Relaxed crystal structures

Rb2Cr4O13 (P21/c), relaxed in r2SCAN:
{"group": "P2_1/c", "cell": {"a": 17.513, "b": 7.744, "c": 9.498, "beta": 92.17}, "sites": [["Rb", "4e", 0.063, 0.1637, 0.3144], ["Rb", "4e", 0.4314, 0.6463, 0.1908], ["Cr", "4e", 0.0918, 0.688, 0.4491], ["Cr", "4e", 0.2443, 0.1724, 0.0877], ["Cr", "4e", 0.2525, 0.6395, 0.8223], ["Cr", "4e", 0.4155, 0.1894, 0.0328], ["O", "4e", 0.0201, 0.6834, 0.9292], ["O", "4e", 0.0831, 0.5363, 0.336], ["O", "4e", 0.0952, 0.6122, 0.6061], ["O", "4e", 0.1756, 0.682, 0.9206], ["O", "4e", 0.1724, 0.2055, 0.5686], ["O", "4e", 0.2405, 0.0699, 0.2518], ["O", "4e", 0.2437, 0.0337, 0.9674], ["O", "4e", 0.2602, 0.727, 0.1997], ["O", "4e", 0.3285, 0.6434, 0.9165], ["O", "4e", 0.3262, 0.2084, 0.5801], ["O", "4e", 0.4124, 0.1563, 0.8668], ["O", "4e", 0.4246, 0.0123, 0.1185], ["O", "4e", 0.4843, 0.1814, 0.5739]]}

K2Cr4O13 (P21/c), relaxed in r2SCAN:
{"group": "P2_1/c", "cell": {"a": 17.25, "b": 7.5, "c": 9.284, "beta": 92.89}, "sites": [["K", "4e", 0.0604, 0.1578, 0.3174], ["K", "4e", 0.4336, 0.6463, 0.1846], ["Cr", "4e", 0.0894, 0.6805, 0.4495], ["Cr", "4e", 0.2432, 0.1808, 0.0873], ["Cr", "4e", 0.2535, 0.6429, 0.8248], ["Cr", "4e", 0.4164, 0.185, 0.0381], ["O", "4e", 0.0167, 0.686, 0.9291], ["O", "4e", 0.0792, 0.5239, 0.3337], ["O", "4e", 0.0939, 0.6024, 0.6104], ["O", "4e", 0.1744, 0.687, 0.9211], ["O", "4e", 0.1708, 0.1914, 0.5673], ["O", "4e", 0.2411, 0.0745, 0.255], ["O", "4e", 0.2414, 0.0383, 0.9636], ["O", "4e", 0.2624, 0.7206, 0.199], ["O", "4e", 0.3301, 0.6481, 0.9246], ["O", "4e", 0.3273, 0.1995, 0.5793], ["O", "4e", 0.413, 0.1374, 0.8704], ["O", "4e", 0.4231, 0.0089, 0.1352], ["O", "4e", 0.4879, 0.1834, 0.576]]}

K2W4O13 (P-3), relaxed in r2SCAN:
{"group": "P-3", "cell": {"a": 15.644, "c": 3.897}, "sites": [["K", "6g", 0.494, 0.3134, 0.5321], ["W", "6g", 0.4528, 0.0911, 0.052], ["W", "6g", 0.2658, 0.1796, 0.0595], ["O", "6g", 0.4435, 0.0799, 0.512], ["O", "6g", 0.269, 0.1731, 0.5126], ["O", "6g", 0.1881, 0.033, -0.0078], ["O", "6g", 0.5689, 0.1976, 0.0142], ["O", "6g", 0.3798, 0.156, 0.0066], ["O", "6g", 0.3107, 0.9587, -0.0041], ["O", "3e", 0.5, 0, 0]]}

Na2W4O13 (P-1), relaxed in r2SCAN:
{"group": "P-1", "cell": {"a": 8.436, "b": 3.864, "c": 8.3, "alpha": 90.47, "beta": 95.41, "gamma": 76.54}, "sites": [["Na", "2i", 0.4236, 0.286, 0.6879], ["W", "2i", 0.1961, 0.9569, 0.9744], ["W", "2i", 0.1739, 0.8579, 0.3664], ["O", "2i", 0.1867, 0.4216, 0.9872], ["O", "2i", 0.1572, 0.4069, 0.3556], ["O", "2i", 0.0036, -0.0019, 0.1549], ["O", "2i", 0.3077, 0.8453, 0.1869], ["O", "2i", 0.3483, 0.8333, 0.8439], ["O", "2i", 0.3451, 0.8147, 0.507], ["O", "1b", 0, 0, 0.5]]}

Cu2W4O13 (P-1), relaxed in r2SCAN:
{"group": "P-1", "cell": {"a": 9.098, "b": 3.877, "c": 8.331, "alpha": 89.67, "beta": 77.26, "gamma": 76.32}, "sites": [["Cu", "2i", 0.4936, -0.0085, 0.3497], ["W", "2i", 0.1864, 0.9607, 0.9145], ["W", "2i", 0.1599, 0.8494, 0.3084], ["O", "2i", 0.1752, 0.4235, 0.9253], ["O", "2i", 0.1466, 0.4019, 0.3038], ["O", "2i", 0.004, -0.0032, 0.1524], ["O", "2i", 0.2887, 0.8437, 0.0869], ["O", "2i", 0.3394, 0.8351, 0.7375], ["O", "2i", 0.3271, 0.8019, 0.3902], ["O", "1b", 0, 0, 0.5]]}

Cu2Mo4O13 (P-1), relaxed in r2SCAN:
{"group": "P-1", "cell": {"a": 8.794, "b": 4.007, "c": 8.232, "alpha": 89.52, "beta": 80.45, "gamma": 75.3}, "sites": [["Cu", "2i", 0.4966, 0.991, 0.3461], ["Mo", "2i", 0.1898, 0.9858, 0.9249], ["Mo", "2i", 0.1596, 0.8253, 0.3165], ["O", "2i", 0.1782, 0.4207, 0.9335], ["O", "2i", 0.1494, 0.403, 0.3134], ["O", "2i", 0.0055, 0.9954, 0.1522], ["O", "2i", 0.2953, 0.8422, 0.1007], ["O", "2i", 0.3413, 0.8399, 0.7532], ["O", "2i", 0.3346, 0.7931, 0.4014], ["O", "1b", 0, 0, 0.5]]}

Cu2Mo4O13 (P-1), relaxed in r2SCAN:
{"group": "P-1", "cell": {"a": 9.237, "b": 4.001, "c": 8.239, "alpha": 90.82, "beta": 72.57, "gamma": 75.63}, "sites": [["Cu", "2i", 0.5014, 0.0123, 0.3459], ["Mo", "2i", 0.1818, 0.8016, 0.9063], ["Mo", "2i", 0.167, 0.9917, 0.2992], ["O", "2i", 0.1768, 0.375, 0.9122], ["O", "2i", 0.1501, 0.4297, 0.294], ["O", "2i", 0.0034, 1.0075, 0.1503], ["O", "2i", 0.2894, 0.8252, 0.0678], ["O", "2i", 0.3415, 0.78, 0.719], ["O", "2i", 0.3303, 0.8545, 0.373], ["O", "1b", 0, 0, 0.5]]}

Na2W4O13 (P-1), no spin, relaxed in r2SCAN:
{"group": "P-1", "cell": {"a": 8.434, "b": 3.848, "c": 8.324, "alpha": 90.19, "beta": 95.47, "gamma": 76.84}, "sites": [["Na", "2i", 0.4247, 0.3079, 0.6884], ["W", "2i", 0.1964, 0.9517, 0.9737], ["W", "2i", 0.174, 0.9637, 0.3671], ["O", "2i", 0.1868, 0.4202, 0.9883], ["O", "2i", 0.1564, 0.4353, 0.3557], ["O", "2i", 0.0023, 0.0043, 0.1552], ["O", "2i", 0.3069, 0.8501, 0.1876], ["O", "2i", 0.3491, 0.8369, 0.8445], ["O", "2i", 0.3451, 0.8412, 0.5077], ["O", "1b", 0, 0, 0.5]]}

Cu2Mo4O13 (P2/c), relaxed in r2SCAN:
{"group": "P2/c", "cell": {"a": 4.039, "b": 8.114, "c": 17.358, "beta": 104.16}, "sites": [["Cu", "2e", 0, 0.7881, 0.25], ["Cu", "2f", 0.5, 0.5114, 0.25], ["Mo", "4g", 0.1919, 0.9631, 0.0925], ["Mo", "4g", 0.9973, 0.351, 0.0831], ["O", "4g", 0.6131, 0.9657, 0.0889], ["O", "4g", 0.5674, 0.3442, 0.0774], ["O", "4g", -0.0003, 0.1528, 0.0041], ["O", "4g", 0.1627, 0.1587, 0.1479], ["O", "4g", 0.1987, 0.8192, 0.1693], ["O", "4g", 0.1473, 0.4793, 0.1663], ["O", "2c", 0, 0.5, 0]]}

Cu2Mo4O13 (P-1), no spin, relaxed in r2SCAN:
{"group": "P-1", "cell": {"a": 4.051, "b": 8.221, "c": 16.803, "alpha": 78.01, "beta": 104.43, "gamma": 90.39}, "sites": [["Cu", "2i", -0.0233, 0.7654, 0.2662], ["Cu", "2i", 0.4569, 0.5286, 0.2382], ["Mo", "2i", 0.1914, 0.928, 0.0971], ["Mo", "2i", 0.7981, 1.0051, 0.4006], ["Mo", "2i", 1.003, 0.318, 0.0895], ["Mo", "2i", 0.0063, 0.378, 0.4166], ["O", "2i", 0.6141, 0.9291, 0.0956], ["O", "2i", 0.3806, 1.0064, 0.4065], ["O", "2i", 0.5719, 0.3096, 0.0818], ["O", "2i", 0.433, 0.3748, 0.4206], ["O", "2i", -0.0009, 0.15, 0.0019], ["O", "2i", 0.0009, 0.1538, 0.4948], ["O", "2i", 0.166, 0.0984, 0.1547], ["O", "2i", 0.828, 0.2211, 0.3429], ["O", "2i", 0.2015, 0.7536, 0.1833], ["O", "2i", 0.7908, 0.8846, 0.326], ["O", "2i", 0.1495, 0.414, 0.1739], ["O", "2i", 0.8486, 0.5358, 0.3217], ["O", "1c", 0, 0.5, 0], ["O", "1g", 0, 0.5, 0.5]]}

Cu2Mo4O13 (P-1), relaxed in r2SCAN:
{"group": "P-1", "cell": {"a": 4.05, "b": 8.22, "c": 16.805, "alpha": 78.04, "beta": 104.42, "gamma": 90.4}, "sites": [["Cu", "2i", -0.0234, 0.7652, 0.2662], ["Cu", "2i", 0.4572, 0.5287, 0.2381], ["Mo", "2i", 0.1913, 0.928, 0.0972], ["Mo", "2i", 0.7982, 0.0049, 0.4007], ["Mo", "2i", 0.003, 0.3181, 0.0895], ["Mo", "2i", 0.0063, 0.3779, 0.4166], ["O", "2i", 0.614, 0.9291, 0.0956], ["O", "2i", 0.3806, 0.0062, 0.4065], ["O", "2i", 0.5719, 0.3097, 0.0818], ["O", "2i", 0.433, 0.3748, 0.4206], ["O", "2i", -0.0008, 0.15, 0.0018], ["O", "2i", 0.0009, 0.1539, 0.4948], ["O", "2i", 0.1658, 0.0985, 0.1546], ["O", "2i", 0.8281, 0.2209, 0.3429], ["O", "2i", 0.2012, 0.7536, 0.1832], ["O", "2i", 0.7909, 0.8844, 0.326], ["O", "2i", 0.1495, 0.4141, 0.1739], ["O", "2i", 0.8486, 0.5356, 0.3217], ["O", "1c", 0, 0.5, 0], ["O", "1g", 0, 0.5, 0.5]]}

Na2Mo4O13 (P-1), relaxed in r2SCAN:
{"group": "P-1", "cell": {"a": 8.352, "b": 3.992, "c": 8.163, "alpha": 90.87, "beta": 95.47, "gamma": 75.67}, "sites": [["Na", "2i", 0.4184, 0.2841, 0.6905], ["Mo", "2i", 0.1956, 0.9798, 0.9743], ["Mo", "2i", 0.176, 0.8312, 0.3673], ["O", "2i", 0.1884, 0.4164, 0.9828], ["O", "2i", 0.163, 0.4059, 0.3594], ["O", "2i", 0.0059, 0.9979, 0.1552], ["O", "2i", 0.3105, 0.8419, 0.1859], ["O", "2i", 0.347, 0.8285, 0.8432], ["O", "2i", 0.3475, 0.8115, 0.5073], ["O", "1b", 0, 0, 0.5]]}

Cu2Mo4O13 (P-1), relaxed in r2SCAN:
{"group": "P-1", "cell": {"a": 3.975, "b": 8.224, "c": 8.324, "alpha": 101.41, "beta": 90.42, "gamma": 102.72}, "sites": [["Cu", "2i", 0.0548, 0.4823, 0.2247], ["Mo", "2i", 0.0018, 0.1983, 0.4962], ["Mo", "2i", 0.1638, 0.174, 0.8839], ["O", "1a", 0, 0, 0], ["O", "2i", 0.0108, 0.0083, 0.6536], ["O", "2i", 0.1373, 0.3554, 0.384], ["O", "2i", 0.1398, 0.3238, 0.7204], ["O", "2i", 0.1905, 0.3523, 0.0408], ["O", "2i", 0.4089, 0.8383, 0.1313], ["O", "2i", 0.4359, 0.8099, 0.4926]]}
